Relaxed point defects in Dy2Ge2O7 (Fd-3m)

Each is one defect in a periodic cell, named by the atoms that it adds and removes. Nearby atoms may have rearranged, and its site needn't be the most stable one. Unless it was free, the lattice is the bulk crystal's, which may come from another functional.

One interstitial Ge atom (Dy16Ge17O56, charge +2), loosely relaxed in r2SCAN:
89
Lattice="0 9.9095 0 -9.9095 0 0 0 0 9.9095" pbc="T T T"
Ge -0.007 0.005 0.004
Ge -4.95 4.949 0.004
O -6.161 3.668 0.736
O -1.287 8.704 0.736
O -3.905 1.051 1.048
O -6.743 1.196 1.195
O -8.605 3.277 1.214
O -5.731 6.165 1.241
O -1.679 6.26 1.214
O -3.76 8.122 1.195
O -8.7 9.134 1.242
O -0.691 1.294 1.293
O -3.662 4.264 1.292
O -8.691 6.174 1.26
O -6.231 8.634 1.674
O -1.145 3.811 1.888
Dy -5.131 2.334 2.334
Dy -2.621 9.733 2.332
Ge -9.645 2.476 2.474
Dy -7.393 4.994 2.498
Ge -2.48 5.219 2.475
Ge -5.006 7.432 2.464
Dy -9.871 7.471 2.499
Ge -7.433 9.859 2.465
Ge -2.375 2.578 2.58
O -8.604 1.216 3.275
O -3.741 6.26 3.275
O -6.16 0.737 3.667
O -9.061 3.737 3.734
O -6.138 3.683 3.682
O -1.219 5.804 3.734
O -6.2 6.668 3.715
O -8.197 8.665 3.715
O -4.218 8.704 3.667
O -1.273 8.727 3.682
O -1.144 1.888 3.812
O -3.069 3.812 3.81
O -8.662 6.203 4.201
O -3.662 1.294 4.266
Ge -4.95 0.005 4.948
Dy -7.394 2.501 4.993
Ge -9.89 4.975 4.974
Dy -4.967 4.958 4.956
Ge -7.432 7.434 4.957
Dy -2.456 7.472 4.992
Dy -9.908 9.898 4.956
Ge -2.48 2.476 5.221
O -6.195 8.67 5.689
O -1.22 3.736 5.804
O -5.732 1.242 6.165
O -8.691 1.262 6.172
O -8.663 4.202 6.202
O -6.668 6.182 6.181
O -3.694 6.174 6.172
O -0.754 6.203 6.202
O -8.684 8.198 6.181
O -3.714 9.134 6.165
O -1.679 1.216 6.261
O -3.741 3.277 6.26
O -6.2 3.716 6.667
O -1.24 8.665 6.667
Ge -5.007 2.465 7.431
Ge -7.432 4.958 7.433
Ge -9.907 7.434 7.432
Dy -4.987 7.384 7.383
Dy -7.481 9.878 7.382
Ge -2.491 9.858 7.432
Dy -9.871 2.499 7.472
Dy -2.456 4.995 7.47
O -3.76 1.196 8.119
O -8.684 6.181 8.196
O -6.231 1.675 8.633
O -6.303 8.562 8.561
O -3.28 8.634 8.633
O -1.287 0.737 8.703
O -8.197 3.716 8.664
O -4.219 3.669 8.703
O -1.273 3.683 8.726
O -6.195 5.69 8.669
O -1.24 6.668 8.664
O -9.175 8.67 8.669
O -8.7 1.242 9.133
O -3.714 6.165 9.133
Dy -2.624 2.334 9.731
Dy -5.078 9.79 9.792
Ge -7.433 2.465 9.858
Dy -9.908 4.958 9.897
Dy -7.482 7.383 9.877
Ge -2.491 7.432 9.857

One interstitial Ge atom (Dy16Ge17O56, charge +3, atomic moments summing to 0.9 μB), loosely relaxed in r2SCAN:
89
Lattice="0 9.9095 0 -9.9095 0 0 0 0 9.9095" pbc="T T T"
O -6.172 3.676 0.734
O -1.28 8.693 0.734
O -6.736 1.198 1.197
O -3.791 1.165 1.164
O -8.614 3.276 1.208
O -8.682 6.183 1.244
O -5.72 6.158 1.248
O -1.68 6.251 1.209
O -3.758 8.129 1.197
O -8.707 9.145 1.248
O -0.741 1.301 1.3
O -3.655 4.215 1.299
O -6.22 8.645 1.68
O -1.192 3.763 1.851
Dy -5.207 2.358 2.357
Dy -2.598 9.658 2.357
Ge -9.645 2.461 2.461
Dy -7.408 5.005 2.502
Ge -2.495 5.22 2.461
Ge -5.013 7.427 2.47
Dy -9.86 7.457 2.502
Ge -7.437 9.852 2.47
Ge -2.377 2.577 2.576
O -8.614 1.209 3.275
O -3.747 6.251 3.275
O -6.172 0.735 3.675
O -9.089 3.724 3.722
O -6.164 3.701 3.7
O -1.232 5.775 3.723
O -6.208 6.67 3.717
O -8.195 8.658 3.717
O -4.221 8.693 3.675
O -1.255 8.701 3.7
O -1.193 1.851 3.762
O -3.105 3.762 3.761
O -3.655 1.301 4.215
O -8.669 6.197 4.199
Ge -4.956 -0.001 4.945
Dy -7.408 2.503 5.004
Ge -9.899 4.967 4.966
Dy -5.004 4.978 4.977
Ge -7.433 7.432 4.962
Dy -2.453 7.457 5.004
Dy -9.887 9.862 4.977
Ge -2.495 2.461 5.219
O -6.194 8.671 5.702
O -1.233 3.724 5.775
O -8.682 1.245 6.182
O -5.72 1.248 6.158
O -8.669 4.2 6.196
O -6.67 6.187 6.186
O -3.711 6.183 6.182
O -0.756 6.196 6.196
O -8.678 8.195 6.186
O -3.707 9.145 6.158
O -1.68 1.209 6.251
O -3.747 3.276 6.25
O -6.208 3.719 6.669
O -1.238 8.658 6.669
Ge -5.013 2.47 7.426
Ge -7.433 4.963 7.431
Ge -9.903 7.432 7.431
Dy -4.982 7.404 7.403
Dy -7.461 9.883 7.403
Ge -2.485 9.852 7.427
Dy -9.86 2.503 7.457
Dy -2.453 5.005 7.456
O -3.759 1.197 8.128
O -8.679 6.187 8.194
O -6.221 1.681 8.644
O -6.237 8.628 8.627
O -3.275 8.645 8.644
O -1.279 0.735 8.691
O -8.195 3.718 8.656
O -4.221 3.677 8.691
O -1.256 3.7 8.7
O -6.194 5.703 8.67
O -1.238 6.67 8.656
O -9.162 8.671 8.67
O -8.706 1.249 9.144
O -3.707 6.159 9.144
Dy -2.599 2.358 9.655
Dy -5.02 9.845 9.845
Ge -0.009 -0.001 9.908
Ge -7.437 2.47 9.851
Ge -4.956 4.946 9.908
Dy -9.887 4.978 9.861
Dy -7.462 7.403 9.882
Ge -2.485 7.427 9.851

One interstitial Ge atom (Dy16Ge17O56, charge +1, atomic moments summing to 0.9 μB), relaxed in r2SCAN:
89
Lattice="0 9.9095 0 -9.9095 0 0 0 0 9.9095" pbc="T T T"
Ge -0.012 0.004 0.002
Ge -4.952 4.944 0.002
O -6.163 3.664 0.735
O -1.292 8.702 0.735
O -3.903 1.053 1.049
O -6.737 1.194 1.194
O -8.594 3.284 1.203
O -5.738 6.168 1.238
O -1.672 6.272 1.203
O -3.762 8.128 1.193
O -8.697 9.128 1.238
O -0.698 1.275 1.271
O -3.681 4.258 1.27
O -8.692 6.173 1.262
O -6.233 8.633 1.669
O -1.138 3.818 1.887
Dy -5.118 2.337 2.338
Dy -2.619 9.746 2.337
Ge -9.634 2.469 2.465
Dy -7.395 4.99 2.501
Ge -2.487 5.231 2.465
Ge -5.009 7.434 2.464
Dy -9.875 7.47 2.502
Ge -7.431 9.856 2.464
Ge -2.355 2.599 2.602
O -8.594 1.206 3.277
O -3.75 6.271 3.277
O -6.165 0.734 3.665
O -9.046 3.741 3.742
O -6.134 3.683 3.682
O -1.215 5.82 3.742
O -6.203 6.666 3.715
O -8.199 8.662 3.715
O -4.221 8.7 3.665
O -1.273 8.731 3.681
O -1.138 1.884 3.822
O -3.072 3.817 3.821
O -8.657 6.209 4.2
O -3.683 1.273 4.255
Ge -4.952 0.004 4.944
Dy -7.395 2.504 4.989
Ge -9.887 4.978 4.977
Dy -4.959 4.953 4.953
Ge -7.432 7.433 4.957
Dy -2.452 7.47 4.989
Dy -0.003 9.907 4.953
Ge -2.488 2.468 5.232
O -6.196 8.669 5.692
O -1.214 3.742 5.822
O -5.738 1.24 6.166
O -8.691 1.265 6.172
O -8.656 4.204 6.207
O -6.662 6.183 6.182
O -3.691 6.174 6.171
O -0.752 6.209 6.207
O -8.682 8.203 6.182
O -3.716 9.128 6.166
O -1.673 1.205 6.271
O -3.751 3.283 6.271
O -6.205 3.714 6.666
O -1.241 8.661 6.666
Ge -5.009 2.464 7.433
Ge -7.432 4.958 7.432
Ge -9.908 7.434 7.432
Dy -4.984 7.382 7.38
Dy -7.483 9.881 7.38
Ge -2.492 9.856 7.433
Dy -9.875 2.503 7.47
Dy -2.453 4.99 7.469
O -3.76 1.196 8.123
O -8.682 6.183 8.2
O -6.232 1.667 8.632
O -6.303 8.562 8.561
O -3.289 8.634 8.632
O -1.291 0.734 8.7
O -8.199 3.715 8.659
O -4.222 3.664 8.7
O -1.274 3.682 8.732
O -6.197 5.691 8.668
O -1.241 6.666 8.659
O -9.174 8.668 8.668
O -8.697 1.239 9.125
O -3.717 6.168 9.125
Dy -2.62 2.337 9.744
Dy -5.076 9.79 9.795
Ge -7.43 2.464 9.855
Dy -0.001 4.955 9.904
Dy -7.484 7.381 9.88
Ge -2.492 7.435 9.855

O in place of one Dy atom (Dy15Ge16O57, charge +1, atomic moments summing to 1.7 μB), loosely relaxed in r2SCAN:
88
Lattice="0 9.9095 0 -9.9095 0 0 0 0 9.9095" pbc="T T T"
Ge -7.426 2.483 0.028
Dy -2.477 2.454 -0.001
Ge -4.954 4.955 0.004
Dy -7.456 7.431 0
Ge -0.003 9.906 0.017
O -6.176 3.733 0.768
O -1.253 8.656 0.768
O -3.727 1.233 1.241
O -8.676 6.182 1.241
O -0.756 1.229 1.256
O -6.674 1.255 1.251
O -8.655 3.235 1.251
O -3.694 4.226 1.261
O -5.683 6.215 1.261
O -1.761 6.195 1.277
O -3.714 8.149 1.277
O -8.68 9.153 1.256
O -1.187 3.688 1.673
O -6.222 8.722 1.673
Ge -7.439 0.041 2.484
Dy -2.474 0.003 2.467
Ge -9.868 2.47 2.484
Dy -4.938 2.527 2.546
Ge -2.372 4.861 2.453
Dy -7.382 4.973 2.546
Dy -9.906 7.435 2.466
Ge -5.049 7.537 2.453
O -8.654 1.255 3.251
O -3.753 6.157 3.373
O -3.097 3.592 3.641
O -6.317 6.812 3.641
O -6.178 0.758 3.727
O -1.21 1.698 3.724
O -9.151 3.731 3.727
O -6.159 3.751 3.734
O -1.267 5.703 3.722
O -4.206 8.642 3.722
O -8.211 8.7 3.724
O -1.234 8.675 3.736
O -3.689 1.191 4.223
O -8.718 6.22 4.224
O -4.426 5.481 4.469
Dy -9.854 0.055 4.922
Ge -2.456 2.417 4.984
Dy -7.33 2.579 5.01
Ge -0.013 4.944 4.963
Ge -7.492 7.453 4.983
Dy -2.375 7.535 5.048
Ge -4.966 9.896 4.963
O -1.244 3.695 5.724
O -3.92 5.989 5.702
O -6.214 8.665 5.724
O -5.698 1.22 6.222
O -1.697 1.193 6.212
O -8.641 1.269 6.195
O -8.689 4.211 6.222
O -0.823 6.189 6.21
O -8.716 8.212 6.212
O -3.721 9.087 6.21
O -3.653 3.13 6.264
O -6.78 6.256 6.264
O -1.256 8.654 6.707
O -6.249 3.661 6.8
Dy -7.444 0.011 7.447
Dy -9.898 2.465 7.447
Dy -2.562 4.846 7.351
Dy -5.062 7.347 7.351
Ge -4.939 2.441 7.459
Ge -7.469 4.97 7.46
Ge -0.021 7.426 7.469
Ge -2.483 9.889 7.469
O -3.716 1.205 8.223
O -8.704 6.193 8.223
O -1.294 3.744 8.622
O -6.165 8.615 8.622
O -1.242 0.757 8.689
O -6.195 1.697 8.692
O -8.213 3.714 8.693
O -4.194 3.696 8.683
O -6.213 5.715 8.683
O -1.254 6.658 8.69
O -9.152 8.667 8.689
O -3.251 8.656 8.69
O -3.733 6.176 9.063
O -8.672 1.238 9.161
Dy -4.959 0.006 9.892
Dy -9.903 4.951 9.893
Ge -2.494 7.416 9.895

O in place of one Dy atom (Dy15Ge16O57, charge -1), loosely relaxed in r2SCAN:
88
Lattice="0 9.9095 0 -9.9095 0 0 0 0 9.9095" pbc="T T T"
Ge -7.423 2.486 0.022
Ge -0.003 9.906 0.014
O -6.175 3.735 0.763
O -1.251 8.658 0.775
O -3.728 1.233 1.243
O -8.651 3.234 1.25
O -3.693 4.225 1.239
O -8.676 6.182 1.243
O -5.684 6.216 1.237
O -0.761 1.229 1.251
O -6.676 1.258 1.25
O -1.772 6.192 1.294
O -3.718 8.137 1.293
O -8.681 9.149 1.251
O -1.169 3.703 1.654
O -6.206 8.74 1.654
Ge -7.436 0.041 2.486
Dy -2.48 0.003 2.477
Ge -9.868 2.473 2.486
Ge -2.395 4.835 2.486
Dy -9.907 7.431 2.478
Ge -5.074 7.514 2.485
Dy -4.913 2.553 2.57
Dy -7.356 4.995 2.571
O -8.646 1.264 3.246
O -3.789 6.123 3.401
O -3.068 3.516 3.568
O -6.396 6.842 3.565
O -6.171 0.757 3.725
O -1.184 1.67 3.732
O -9.152 3.738 3.724
O -6.153 3.755 3.728
O -1.272 5.707 3.731
O -4.203 8.638 3.73
O -8.24 8.726 3.732
O -1.239 8.672 3.736
O -3.687 1.174 4.219
O -8.735 6.222 4.219
O -4.437 5.48 4.566
Dy -9.848 0.061 4.917
Ge -2.468 2.433 4.962
Dy -7.297 2.611 5.037
Ge -0.014 4.946 4.964
Ge -7.476 7.442 4.962
Ge -4.963 9.895 4.964
Dy -2.391 7.517 5.055
O -1.236 3.696 5.712
O -6.213 8.672 5.712
O -3.862 6.045 5.825
O -5.698 1.212 6.214
O -1.685 1.188 6.201
O -8.632 1.278 6.187
O -8.696 4.211 6.214
O -0.817 6.184 6.216
O -8.72 8.223 6.201
O -3.724 9.092 6.215
O -3.624 3.115 6.277
O -6.792 6.285 6.275
O -1.267 8.641 6.715
O -6.273 3.636 6.799
Dy -2.589 4.82 7.321
Dy -5.087 7.32 7.32
Dy -7.439 0.011 7.434
Dy -9.898 2.471 7.434
Ge -4.959 2.473 7.432
Ge -7.435 4.95 7.431
Ge -0.009 7.419 7.465
Ge -2.49 9.9 7.464
O -3.725 1.213 8.223
O -8.695 6.184 8.223
O -1.289 3.736 8.621
O -6.173 8.62 8.62
O -1.24 0.762 8.686
O -6.187 1.681 8.7
O -8.228 3.723 8.7
O -4.195 3.701 8.683
O -6.208 5.715 8.683
O -1.238 6.662 8.708
O -9.147 8.669 8.686
O -3.247 8.67 8.707
O -3.728 6.18 9.061
O -8.674 1.236 9.154
Dy -4.971 0.015 9.889
Dy -2.484 2.463 9.906
Dy -9.895 4.938 9.888
Ge -4.953 4.956 9.906
Dy -7.445 7.426 9.906
Ge -2.497 7.412 9.903

O in place of one Dy atom (Dy15Ge16O57, charge -3), loosely relaxed in r2SCAN:
88
Lattice="0 9.9095 0 -9.9095 0 0 0 0 9.9095" pbc="T T T"
Ge -7.443 2.466 0.007
O -6.2 3.71 0.75
O -1.255 8.655 0.753
O -6.693 1.228 1.228
O -3.747 1.237 1.238
O -0.78 1.219 1.22
O -8.68 3.217 1.229
O -3.721 4.166 1.211
O -8.671 6.162 1.239
O -5.744 6.188 1.21
O -1.7 6.169 1.201
O -3.741 8.209 1.201
O -8.69 9.128 1.221
O -1.225 3.7 1.665
O -6.209 8.684 1.666
Ge -7.443 0.008 2.466
Ge -9.902 2.466 2.466
Ge -2.494 4.929 2.454
Ge -4.979 7.414 2.453
Dy -0.014 7.411 2.457
Dy -2.5 9.897 2.456
Dy -4.898 2.574 2.574
Dy -7.334 5.008 2.577
O -3.656 6.253 3.071
O -8.681 1.228 3.215
O -3.124 3.606 3.607
O -6.303 6.785 3.606
O -6.2 0.751 3.71
O -1.225 1.665 3.701
O -9.158 3.709 3.709
O -6.175 3.733 3.733
O -1.244 5.69 3.684
O -1.282 8.628 3.706
O -8.244 8.684 3.701
O -4.221 8.665 3.684
O -3.72 1.21 4.166
O -8.7 6.189 4.166
Dy -2.607 7.303 4.791
Ge -2.495 2.454 4.931
Ge -0.005 4.937 4.937
Ge -7.455 7.415 4.93
Ge -4.972 9.905 4.938
Dy -0.023 9.888 4.947
Dy -7.332 2.577 5.011
O -1.242 3.683 5.69
O -6.226 8.666 5.689
O -3.995 5.915 5.918
O -8.67 1.238 6.159
O -5.744 1.21 6.189
O -1.7 1.201 6.169
O -8.699 4.166 6.19
O -0.728 6.154 6.155
O -8.709 8.208 6.169
O -3.755 9.18 6.155
O -3.655 3.073 6.253
O -6.838 6.254 6.254
O -1.228 8.682 6.664
O -6.302 3.607 6.786
O -3.11 6.798 6.795
Dy -2.603 4.792 7.306
Dy -5.115 7.308 7.307
Ge -4.978 2.454 7.414
Dy -0.011 2.452 7.407
Ge -7.454 4.93 7.414
Ge -0.039 7.404 7.404
Dy -7.456 9.898 7.409
Ge -2.506 9.872 7.403
O -3.741 1.2 8.209
O -8.709 6.168 8.209
O -1.278 3.702 8.63
O -6.206 8.631 8.63
O -1.255 0.753 8.656
O -6.209 1.667 8.683
O -8.244 3.701 8.684
O -4.22 3.684 8.665
O -6.225 5.69 8.665
O -1.229 6.66 8.681
O -9.156 8.654 8.655
O -3.249 8.681 8.681
O -8.69 1.22 9.129
O -3.754 6.154 9.179
Dy -2.501 2.453 9.897
Ge -4.972 4.937 9.904
Dy -0.021 4.945 9.89
Dy -7.454 7.411 9.896
Ge -2.505 7.404 9.872
Dy -4.964 9.89 9.89
Ge -0.02 9.889 9.888

O in place of one Dy atom (Dy15Ge16O57, charge -2, atomic moments summing to 0.9 μB), loosely relaxed in r2SCAN:
88
Lattice="0 9.9095 0 -9.9095 0 0 0 0 9.9095" pbc="T T T"
Ge -7.443 2.466 0.007
O -1.255 8.653 0.75
O -6.2 3.709 0.752
O -6.69 1.23 1.228
O -3.749 1.236 1.237
O -0.777 1.221 1.221
O -8.679 3.22 1.228
O -3.72 4.164 1.214
O -8.672 6.161 1.237
O -5.745 6.19 1.214
O -1.705 6.174 1.203
O -3.735 8.203 1.203
O -8.688 9.132 1.221
O -1.23 3.698 1.671
O -6.211 8.679 1.671
Ge -2.486 4.933 2.44
Ge -4.976 7.424 2.44
Dy -2.499 9.895 2.449
Ge -7.441 0.007 2.462
Ge -9.902 2.469 2.461
Dy -0.016 7.411 2.45
Dy -4.915 2.563 2.562
Dy -7.345 4.994 2.564
O -3.669 6.24 3.073
O -8.683 1.226 3.213
O -3.128 3.616 3.619
O -6.294 6.781 3.618
O -6.201 0.753 3.709
O -1.23 1.674 3.698
O -9.157 3.708 3.709
O -6.17 3.738 3.737
O -1.248 5.689 3.681
O -1.277 8.633 3.703
O -8.235 8.679 3.698
O -4.221 8.661 3.681
O -3.719 1.213 4.164
O -8.696 6.19 4.164
Dy -2.598 7.312 4.799
Ge -2.486 2.443 4.933
Ge -0.005 4.937 4.937
Ge -7.466 7.423 4.933
Ge -4.972 9.904 4.937
Dy -0.021 9.889 4.946
Dy -7.343 2.566 4.997
O -1.246 3.681 5.69
O -6.227 8.662 5.69
O -3.989 5.92 5.925
O -8.672 1.237 6.159
O -5.744 1.215 6.191
O -1.707 1.202 6.173
O -3.663 3.07 6.245
O -8.694 4.165 6.191
O -6.839 6.247 6.245
O -0.727 6.155 6.155
O -8.707 8.202 6.173
O -3.754 9.183 6.155
O -1.228 8.681 6.662
O -6.285 3.624 6.778
O -3.106 6.804 6.8
Dy -2.592 4.806 7.319
Dy -5.103 7.318 7.32
Ge -4.975 2.44 7.427
Dy -0.009 2.451 7.413
Ge -7.469 4.935 7.427
Ge -0.041 7.401 7.409
Dy -7.457 9.9 7.413
Ge -2.508 9.868 7.409
O -3.737 1.202 8.207
O -8.708 6.172 8.208
O -1.275 3.701 8.634
O -6.207 8.635 8.634
O -1.256 0.749 8.653
O -6.215 1.673 8.677
O -8.236 3.695 8.677
O -4.219 3.682 8.661
O -6.227 5.69 8.661
O -1.231 6.655 8.681
O -9.16 8.653 8.653
O -3.254 8.679 8.681
O -8.689 1.22 9.133
O -3.755 6.153 9.181
Dy -2.499 2.45 9.898
Ge -4.972 4.937 9.904
Dy -0.022 4.946 9.889
Dy -7.457 7.412 9.896
Ge -2.505 7.404 9.868
Dy -4.962 9.888 9.889
Ge -0.022 9.888 9.888

O in place of one Ge atom (Dy16Ge15O57, charge +2, atomic moments summing to 1.7 μB), loosely relaxed in r2SCAN:
88
Lattice="0 9.9095 0 -9.9095 0 0 0 0 9.9095" pbc="T T T"
Ge -7.412 2.497 0.032
Dy -2.521 2.545 0.061
Dy -7.382 7.401 0.053
O -1.186 8.735 0.531
O -6.188 3.722 0.79
O -6.682 1.231 1.236
O -3.75 1.243 1.244
O -8.679 3.23 1.237
O -3.702 4.21 1.229
O -8.669 6.16 1.242
O -5.701 6.209 1.227
O -1.709 6.273 1.231
O -3.637 8.202 1.23
O -0.946 1.377 1.365
O -8.541 8.967 1.361
O -1.219 3.779 1.733
O -6.133 8.692 1.73
Ge -7.411 0.028 2.504
Ge -9.88 2.502 2.508
Dy -4.966 2.488 2.49
Dy -7.42 4.949 2.488
Ge -2.48 4.972 2.488
Dy -9.841 7.393 2.547
Ge -4.94 7.431 2.484
Dy -2.52 0.072 2.554
O -8.682 1.228 3.232
O -3.721 6.19 3.235
O -6.188 0.786 3.727
O -9.124 3.724 3.729
O -6.193 3.718 3.722
O -3.236 3.709 3.713
O -1.237 5.713 3.709
O -6.2 6.674 3.711
O -4.199 8.674 3.707
O -1.244 8.667 3.668
O -1.217 1.729 3.786
O -8.181 8.692 3.781
O -3.702 1.225 4.217
O -8.685 6.208 4.212
Ge -0.007 4.938 4.945
Dy -2.504 7.405 4.91
Ge -4.976 9.901 4.945
Dy -7.419 2.487 4.955
Ge -2.478 2.483 4.978
Dy -4.96 4.948 4.952
Ge -7.426 7.431 4.973
Dy -0.008 9.9 4.964
O -1.238 3.705 5.718
O -6.207 8.671 5.717
O -8.669 1.24 6.167
O -5.703 1.222 6.216
O -3.72 3.23 6.195
O -8.686 4.204 6.214
O -6.678 6.187 6.192
O -3.721 6.187 6.19
O -0.798 6.153 6.159
O -3.759 9.109 6.154
O -1.708 1.225 6.278
O -8.685 8.197 6.264
O -1.284 8.626 6.633
O -6.201 3.706 6.678
Dy -7.384 0.053 7.418
Dy -9.853 2.537 7.408
Ge -4.94 2.479 7.437
Dy -2.5 4.906 7.408
Ge -7.427 4.967 7.434
Dy -5.006 7.407 7.407
Ge -0.074 7.353 7.356
Ge -2.564 9.83 7.35
O -3.639 1.222 8.207
O -8.686 6.257 8.202
O -1.283 6.631 8.633
O -3.283 8.622 8.628
O -1.197 0.54 8.727
O -6.13 1.727 8.7
O -4.2 3.703 8.676
O -1.245 3.67 8.673
O -8.18 3.776 8.698
O -6.206 5.71 8.674
O -9.316 8.688 8.688
O -6.233 8.664 8.672
O -8.551 1.366 8.972
O -3.759 6.148 9.112
O -0.378 9.562 9.574
Ge -2.568 7.342 9.834
Ge -4.975 4.939 9.905
Dy -0.006 4.957 9.903
Dy -4.949 9.902 9.902

O in place of one Ge atom (Dy16Ge15O57, charge -2), loosely relaxed in r2SCAN:
88
Lattice="0 9.9095 0 -9.9095 0 0 0 0 9.9095" pbc="T T T"
Dy -2.409 2.458 0.073
Dy -7.453 7.503 0.07
O -1.241 8.673 0.631
O -6.204 3.705 0.775
O -6.694 1.224 1.231
O -3.757 1.244 1.241
O -8.686 3.216 1.231
O -3.72 4.214 1.247
O -8.665 6.153 1.24
O -5.696 6.19 1.247
O -1.708 6.26 1.251
O -3.65 8.201 1.251
O -0.982 1.356 1.377
O -8.555 8.929 1.377
O -1.203 3.829 1.725
O -6.081 8.706 1.725
Dy -2.424 0.12 2.499
Dy -4.986 2.467 2.46
Ge -0.032 2.465 2.463
Dy -7.442 4.923 2.46
Ge -2.464 4.984 2.48
Ge -4.926 7.445 2.48
Dy -9.791 7.486 2.499
Ge -7.445 9.878 2.463
O -8.684 1.225 3.225
O -3.712 6.198 3.252
O -6.194 0.765 3.707
O -9.145 3.715 3.707
O -6.198 3.711 3.73
O -3.24 3.718 3.707
O -1.25 5.727 3.741
O -6.192 6.669 3.706
O -4.182 8.66 3.741
O -1.234 8.676 3.68
O -1.201 1.747 3.821
O -8.163 8.708 3.82
O -3.717 1.248 4.188
O -8.662 6.192 4.188
Dy -2.47 7.44 4.94
Dy -7.456 2.453 4.955
Ge -2.476 2.493 4.973
Ge -0.003 4.943 4.954
Dy -4.952 4.957 4.952
Ge -7.416 7.434 4.972
Ge -4.966 9.906 4.954
Dy -0.003 9.906 4.971
O -1.265 3.747 5.729
O -6.163 8.644 5.729
O -8.683 1.226 6.181
O -5.732 1.244 6.177
O -1.738 1.237 6.188
O -3.734 3.247 6.186
O -8.665 4.177 6.177
O -6.663 6.176 6.186
O -3.712 6.198 6.186
O -0.768 6.196 6.181
O -8.673 8.171 6.186
O -3.713 9.141 6.181
O -6.204 3.705 6.664
O -1.229 8.68 6.686
Ge -2.509 0.014 7.418
Ge -4.966 2.473 7.435
Ge -7.436 4.942 7.435
Dy -2.478 4.924 7.416
Ge -9.894 7.402 7.419
Dy -4.986 7.431 7.416
Dy -9.88 2.395 7.55
Dy -7.515 0.028 7.55
O -3.778 1.217 8.162
O -8.693 6.13 8.161
O -1.407 0.887 8.64
O -9.018 8.504 8.638
O -6.135 1.728 8.703
O -4.198 3.728 8.654
O -1.244 3.723 8.678
O -8.181 3.774 8.703
O -6.181 5.712 8.654
O -1.254 6.651 8.653
O -6.185 8.666 8.678
O -3.26 8.654 8.653
O -8.592 1.318 8.981
O -3.735 6.174 9.131
O -0.588 9.325 9.464
Dy -4.941 0.01 9.89
Ge -7.469 2.44 9.881
Ge -4.972 4.937 9.904
Dy -9.9 4.968 9.89
Ge -2.528 7.382 9.873

O in place of one Ge atom (Dy16Ge15O57, charge -4), loosely relaxed in r2SCAN:
88
Lattice="0 9.9095 0 -9.9095 0 0 0 0 9.9095" pbc="T T T"
Dy -2.336 2.33 0.018
Dy -9.888 4.906 0.024
Ge -4.944 4.961 0.022
Ge -2.461 7.442 0.035
Ge -7.396 2.558 0.104
O -6.17 3.756 0.836
O -1.338 8.579 0.881
O -3.758 1.229 1.228
O -1.74 6.129 1.224
O -8.674 6.184 1.225
O -3.781 8.167 1.212
O -6.641 1.266 1.313
O -3.73 4.19 1.277
O -5.716 6.187 1.262
O -8.561 8.999 1.33
O -0.979 1.337 1.427
O -8.632 3.346 1.383
O -1.206 3.785 1.761
O -6.125 8.71 1.751
Dy -0.007 7.566 2.316
Dy -2.408 9.863 2.334
Dy -4.933 2.464 2.502
Ge -0.048 2.469 2.506
Dy -7.451 4.988 2.501
Ge -2.475 4.956 2.486
Ge -4.953 7.437 2.472
Ge -7.456 9.875 2.475
O -8.692 1.225 3.22
O -3.725 6.187 3.259
O -6.196 3.717 3.726
O -3.255 3.715 3.738
O -6.19 6.648 3.717
O -4.189 8.646 3.74
O -1.274 8.634 3.7
O -6.215 0.747 3.753
O -1.218 1.746 3.835
O -9.174 3.683 3.783
O -1.272 5.703 3.761
O -8.18 8.682 3.78
O -3.76 1.258 4.202
O -8.662 6.136 4.185
Ge -7.449 7.381 4.926
Dy -0.073 9.906 4.907
Dy -7.461 2.463 4.954
Ge -2.505 2.467 4.978
Dy -4.966 4.936 4.977
Ge -0.021 4.932 4.977
Dy -2.471 7.418 4.957
Ge -4.955 9.894 4.96
O -6.154 8.579 5.685
O -1.295 3.726 5.753
O -8.707 1.191 6.051
O -1.778 1.186 6.14
O -8.732 8.098 6.086
O -5.755 1.207 6.217
O -3.755 3.221 6.214
O -8.675 4.157 6.205
O -6.682 6.156 6.196
O -3.718 6.172 6.206
O -0.785 6.172 6.207
O -3.727 9.126 6.205
O -6.212 3.688 6.678
O -1.252 8.649 6.678
Dy -7.515 9.663 7.25
Ge -2.488 0.006 7.466
Dy -0.076 2.35 7.461
Ge -5.003 2.453 7.48
Ge -7.448 4.92 7.457
Dy -2.483 4.925 7.477
Dy -4.925 7.411 7.49
Ge 0.001 7.398 7.455
O -3.837 1.183 8.188
O -8.73 6.057 8.176
O -8.591 1.089 8.413
O -8.978 8.483 8.541
O -1.385 0.902 8.582
O -6.183 8.675 8.641
O -8.151 3.735 8.741
O -4.205 3.734 8.668
O -1.238 3.723 8.686
O -6.173 5.704 8.66
O -1.26 6.646 8.677
O -3.253 8.646 8.671
O -6.164 1.781 8.807
O -3.714 6.19 9.159
O -8.906 1.535 9.721
Dy -5.03 0.045 9.907
Dy -7.562 7.561 9.896
